Relaxed point defects in Lu2O3 (C2/m)

Each is one defect in a periodic cell, named by the atoms that it adds and removes. Nearby atoms may have rearranged, and its site needn't be the most stable one. Unless it was free, the lattice is the bulk crystal's, which may come from another functional.

One interstitial Zn atom (Lu30O45Zn), loosely relaxed in r2SCAN:
76
Lattice="5.3652 1.6934 8.2721 1.5123 6.7735 -8.2759 -6.8775 8.4668 0.0038" pbc="T T T"
Lu -2.853 11.945 -7.118
Lu 0.763 8.506 -6.731
O -4.117 13.539 -5.932
O 0.567 10.223 -5.457
O 0.584 6.812 -5.439
O -1.838 8.485 -5.175
O -2.019 11.798 -4.966
Lu 2.636 6.757 -4.273
Lu -4.22 11.833 -4.247
Lu -1.113 6.76 -4.02
Lu -1.109 10.144 -3.993
Lu -1.187 13.522 -3.83
O -3.444 10.125 -3.091
O -3.441 13.538 -3.075
O 3.102 8.487 -2.977
O 0.912 6.69 -2.883
O 0.908 10.255 -2.881
O 0.931 3.352 -2.844
O -1.309 5.046 -2.362
O -1.24 8.478 -2.305
O -1.391 15.285 -2.325
O -1.33 11.89 -2.245
Lu 0.911 8.464 -1.716
Lu 0.734 5.046 -1.543
Lu -6.163 10.147 -1.538
Lu 0.753 11.888 -1.516
Lu 4.391 8.474 -1.181
Lu -2.378 6.783 -1.126
Lu -2.415 10.189 -1.141
Lu -2.437 13.553 -1.057
O -4.436 6.775 -0.41
O -4.431 10.178 -0.298
O 2.469 11.894 -0.267
O 2.443 5.085 -0.243
O 2.412 8.493 -0.211
O 0.068 3.376 0.019
O 0.04 6.775 -0.03
O -6.804 8.466 0.042
O 0.101 10.241 -0.017
O -0.061 13.579 -0.008
O -2.363 4.97 0.148
O 4.426 6.819 0.249
O 4.457 10.152 0.22
O -2.381 8.574 0.289
O -2.455 11.853 0.315
Lu -4.632 8.466 1.044
Lu 2.404 3.372 1.138
Lu 2.485 10.221 1.142
Lu 2.449 6.779 1.153
Lu -0.453 8.585 1.332
Lu -0.686 5.111 1.48
Lu -0.675 11.879 1.505
Lu 6.081 6.771 1.596
Zn -2.65 7.079 1.883
O 1.304 1.706 2.326
O 1.333 5.124 2.337
O 1.359 11.864 2.337
O 1.436 8.494 2.359
O -0.874 6.921 2.835
O -0.898 10.144 2.782
O -0.944 13.505 2.852
O 3.557 6.755 3.063
O 3.397 3.358 3.154
O -3.54 8.516 3.246
Lu 1.099 3.415 3.997
Lu 1.112 6.807 4.037
Lu 1.145 10.159 4.03
Lu 4.248 5.065 4.24
Lu -2.543 10.165 4.201
O 1.897 5.1 5.126
O 2.014 8.474 5.117
O -0.606 6.808 5.431
O -0.565 10.138 5.418
O 4.024 3.321 5.907
Lu -0.861 8.475 6.771
Lu 2.923 5.048 7.072

One interstitial Zn atom (Lu60O90Zn, charge +2), relaxed in r2SCAN:
151
Lattice="-5.3652 8.4668 -8.2721 -5.3652 -8.4668 -8.2721 -13.7549 0 0.0076" pbc="T T T"
O -20.065 0.019 -16.261
Lu -22.073 -0.001 -15.401
Lu -18.354 -0.009 -14.989
O -9.401 -1.686 -14.219
O -16.294 0.014 -14.204
O -9.429 1.691 -14.226
O -18.558 -1.689 -13.685
O -11.677 -0.022 -13.691
O -18.553 1.727 -13.722
O -14.187 -1.69 -13.393
O -21.045 0.023 -13.422
O -14.141 1.683 -13.415
Lu -9.613 -3.385 -12.538
Lu -16.503 -1.685 -12.507
Lu -9.62 0.012 -12.524
Lu -16.484 1.693 -12.499
Lu -9.637 3.414 -12.511
Lu -13.376 -3.385 -12.312
Lu -20.264 -1.681 -12.294
Lu -13.377 -0.001 -12.273
Lu -20.265 1.732 -12.331
Lu -13.37 3.383 -12.271
O -8.857 -5.084 -11.381
O -15.713 -3.384 -11.388
O -8.859 -1.684 -11.381
O -15.689 0.001 -11.368
O -8.794 1.728 -11.432
O -15.682 3.391 -11.379
O -8.816 5.083 -11.349
O -18.213 -5.083 -11.103
O -11.328 -3.385 -11.145
O -18.213 -1.685 -11.103
O -11.317 0.02 -11.11
O -18.214 1.712 -11.129
O -11.323 3.392 -11.095
O -18.185 5.082 -11.116
O -20.484 -3.384 -10.593
O -20.472 0.019 -10.609
O -13.594 1.673 -10.569
O -20.454 3.399 -10.577
O -13.582 5.083 -10.583
O -13.588 -5.062 -10.524
O -13.588 -1.707 -10.524
Lu -18.429 -6.796 -9.821
Lu -11.482 -5.07 -9.845
Lu -18.446 -3.384 -9.819
Lu -11.481 -1.699 -9.846
Lu -18.429 0.027 -9.822
Lu -11.54 1.699 -9.784
Lu -18.388 3.381 -9.78
Lu -11.538 5.083 -9.779
Lu -18.389 6.783 -9.78
Lu -14.703 -3.385 -9.458
Lu -14.663 -6.754 -9.38
Lu -7.813 -5.088 -9.423
Lu -7.814 -1.68 -9.424
Lu -14.662 -0.016 -9.38
Lu -7.804 1.704 -9.424
Lu -14.663 3.385 -9.387
Lu -14.663 6.78 -9.387
Lu -7.831 5.082 -9.33
O -16.682 -6.781 -8.57
O -16.728 -3.384 -8.557
O -16.681 0.012 -8.57
O -9.808 -5.096 -8.519
O -9.808 -1.672 -8.519
O -9.807 1.693 -8.535
O -16.672 3.389 -8.528
O -9.823 5.083 -8.5
O -16.672 6.776 -8.528
O -12.279 -6.757 -8.284
O -12.167 -3.384 -8.26
O -12.279 -0.011 -8.284
O -5.37 1.704 -8.277
O -12.264 3.381 -8.255
O -5.377 5.082 -8.282
O -12.264 6.784 -8.256
O -5.348 -5.097 -8.243
O -5.346 -1.671 -8.242
O -7.814 -6.78 -8.018
O -7.822 -3.384 -8.034
O -7.813 0.011 -8.019
O -14.7 1.679 -7.988
O -7.832 3.378 -7.984
O -14.693 5.082 -7.988
O -7.832 6.787 -7.984
O -14.753 -4.956 -7.847
O -14.753 -1.813 -7.847
Lu -16.948 -5.135 -7.218
Lu -16.95 -1.633 -7.219
Lu -9.792 -6.789 -7.116
Lu -9.809 -3.384 -7.136
Lu -9.792 0.02 -7.116
Lu -16.707 1.699 -7.129
Lu -9.842 3.383 -7.109
Lu -16.695 5.083 -7.123
Lu -9.842 6.783 -7.109
Lu -12.816 -5.141 -6.82
Lu -12.814 -1.627 -6.82
Lu -6.138 -6.799 -6.714
Lu -6.176 -3.384 -6.693
Lu -6.138 0.031 -6.714
Lu -12.989 1.708 -6.716
Lu -6.087 3.393 -6.744
Lu -12.979 5.083 -6.719
Lu -6.087 6.772 -6.744
Zn -15.004 -3.381 -6.43
O -4.112 -3.385 -5.968
O -4.064 0.008 -5.954
O -10.873 -5.068 -5.906
O -10.872 -1.701 -5.905
O -10.929 1.684 -5.932
O -4.035 3.384 -5.948
O -10.93 5.083 -5.925
O -13.267 -3.384 -5.495
O -13.188 -0.029 -5.451
O -6.313 -5.096 -5.415
O -6.313 -1.673 -5.414
O -6.312 1.721 -5.418
O -13.193 3.388 -5.413
O -6.315 5.083 -5.444
O -15.72 -4.935 -5.191
O -8.751 -3.385 -5.158
O -15.721 -1.835 -5.191
O -8.775 0.014 -5.144
O -15.679 1.675 -5.15
O -8.823 3.388 -5.121
O -15.694 5.083 -5.133
Lu -4.255 1.687 -4.253
Lu -11.09 -3.384 -4.22
Lu -4.272 -1.715 -4.238
Lu -11.119 0.007 -4.227
Lu -11.137 3.385 -4.235
Lu -14.899 -0.035 -4.059
Lu -8.005 -1.686 -3.999
Lu -8.012 1.698 -4.001
Lu -14.899 3.379 -4.021
Lu -14.888 -3.385 -3.776
O -3.428 -0.029 -3.16
O -10.317 -1.692 -3.107
O -10.324 1.698 -3.096
O -12.849 -0.014 -2.857
O -5.958 -1.694 -2.822
O -5.952 1.678 -2.838
O -15.089 -1.701 -2.306
O -8.229 0.025 -2.297
O -15.107 1.679 -2.337
Lu -6.175 -0.001 -1.513
Lu -2.439 -0.006 -1.151
O -4.443 0.005 -0.263
O -0.004 -0.006 -0.005

One interstitial Zn atom (Lu60O90Zn, charge +1, atomic moments summing to 0.8 μB), relaxed in r2SCAN:
151
Lattice="-5.3652 8.4668 -8.2721 -5.3652 -8.4668 -8.2721 -13.7549 0 0.0076" pbc="T T T"
O -20.049 0.019 -16.279
Lu -22.059 0.018 -15.419
Lu -18.316 0.007 -15.034
O -9.392 -1.685 -14.229
O -16.276 0.012 -14.216
O -9.392 1.713 -14.24
O -18.548 -1.672 -13.715
O -11.668 0.008 -13.723
O -18.549 1.719 -13.734
O -14.167 -1.679 -13.418
O -21.059 0.008 -13.419
O -14.183 1.705 -13.414
Lu -9.61 -3.386 -12.551
Lu -16.486 -1.682 -12.522
Lu -9.611 0.02 -12.548
Lu -16.473 1.701 -12.526
Lu -9.598 3.398 -12.533
Lu -13.372 -3.383 -12.322
Lu -20.232 -1.683 -12.32
Lu -13.369 0.016 -12.305
Lu -20.252 1.699 -12.322
Lu -13.353 3.388 -12.285
O -8.82 -5.084 -11.41
O -15.649 -3.376 -11.438
O -8.931 -1.681 -11.365
O -15.683 0.006 -11.394
O -8.809 1.703 -11.398
O -15.701 3.405 -11.384
O -8.791 5.082 -11.351
O -11.318 -3.406 -11.16
O -18.208 -5.07 -11.13
O -18.199 -1.694 -11.125
O -11.323 0.041 -11.15
O -18.198 1.705 -11.14
O -11.303 3.405 -11.116
O -18.182 5.088 -11.127
O -13.564 -5.072 -10.593
O -20.506 -3.361 -10.634
O -13.549 -1.69 -10.571
O -20.465 -0.007 -10.617
O -13.572 1.702 -10.593
O -13.57 5.081 -10.601
O -20.435 3.397 -10.546
Lu -11.443 -1.688 -9.905
Lu -18.401 -6.772 -9.828
Lu -11.494 -5.077 -9.837
Lu -18.48 -3.39 -9.821
Lu -18.413 0.018 -9.837
Lu -11.507 1.71 -9.813
Lu -18.36 3.379 -9.8
Lu -11.521 5.085 -9.801
Lu -18.374 6.792 -9.786
Lu -14.68 -3.384 -9.46
Lu -7.83 -1.679 -9.454
Lu -14.672 -6.772 -9.428
Lu -7.791 -5.085 -9.432
Lu -14.651 0.002 -9.414
Lu -7.781 1.706 -9.422
Lu -14.652 3.39 -9.407
Lu -14.64 6.782 -9.403
Lu -7.815 5.087 -9.33
O -16.713 -3.385 -8.681
O -16.677 -6.767 -8.571
O -16.674 0.024 -8.591
O -9.786 -5.083 -8.545
O -9.81 -1.667 -8.524
O -9.785 1.702 -8.543
O -16.657 3.39 -8.533
O -9.81 5.092 -8.515
O -16.652 6.782 -8.543
O -12.198 -6.757 -8.266
O -5.377 -5.075 -8.286
O -12.159 -3.377 -8.283
O -12.216 0.021 -8.307
O -19.117 1.705 -8.29
O -12.239 3.39 -8.268
O -19.107 5.089 -8.278
O -12.254 6.787 -8.28
O -19.066 -1.678 -8.243
O -7.812 -3.369 -8.058
O -7.806 -6.774 -8.018
O -14.675 -5.087 -8.021
O -7.795 0.001 -8.033
O -14.681 1.688 -8.008
O -7.82 3.385 -7.984
O -14.681 5.084 -8.007
O -7.816 6.793 -7.989
O -14.689 -1.697 -7.94
Lu -16.933 -1.674 -7.262
Lu -16.784 -5.05 -7.195
Lu -9.8 -3.384 -7.151
Lu -9.804 -6.774 -7.141
Lu -9.772 0.029 -7.13
Lu -16.685 1.691 -7.14
Lu -9.834 3.39 -7.126
Lu -16.686 5.09 -7.137
Lu -9.825 6.788 -7.119
Lu -12.768 -1.599 -6.882
Lu -6.078 -6.776 -6.763
Lu -12.88 -5.115 -6.814
Lu -6.063 3.399 -6.764
Lu -6.073 6.785 -6.751
Lu -6.188 -3.389 -6.68
Lu -6.111 0.03 -6.734
Lu -12.968 1.719 -6.739
Lu -12.967 5.093 -6.74
Zn -14.997 -3.181 -6.383
O -4.043 0.009 -5.971
O -4.017 3.386 -5.96
O -10.898 -5.038 -5.925
O -4.135 -3.385 -5.949
O -10.849 -1.695 -5.919
O -10.915 1.691 -5.948
O -10.922 5.092 -5.945
O -13.258 -3.332 -5.501
O -13.162 -0.024 -5.472
O -6.298 5.087 -5.459
O -6.312 -5.116 -5.429
O -6.303 -1.655 -5.43
O -6.294 1.724 -5.44
O -13.186 3.399 -5.438
O -8.711 -3.384 -5.192
O -8.761 0.021 -5.161
O -15.661 1.678 -5.159
O -8.815 3.39 -5.15
O -15.674 5.093 -5.157
O -15.718 -5.031 -5.08
O -15.737 -1.745 -5.083
Lu -4.233 -1.705 -4.259
Lu -11.107 0.012 -4.253
Lu -4.242 1.691 -4.267
Lu -11.123 3.401 -4.254
Lu -11.098 -3.372 -4.238
Lu -7.991 -1.679 -4.017
Lu -14.856 -0.01 -4.048
Lu -7.994 1.712 -4.026
Lu -14.895 3.387 -4.042
Lu -14.899 -3.401 -3.771
O -10.299 -1.688 -3.127
O -3.468 -0.004 -3.123
O -10.322 1.704 -3.133
O -12.816 -0.004 -2.861
O -5.939 1.694 -2.859
O -5.941 -1.703 -2.847
O -15.075 -1.689 -2.286
O -8.193 0.013 -2.326
O -15.089 1.681 -2.341
Lu -6.13 -0.001 -1.557
Lu -2.43 0.003 -1.155
O -4.43 0.003 -0.264
O -13.726 0 -0.006
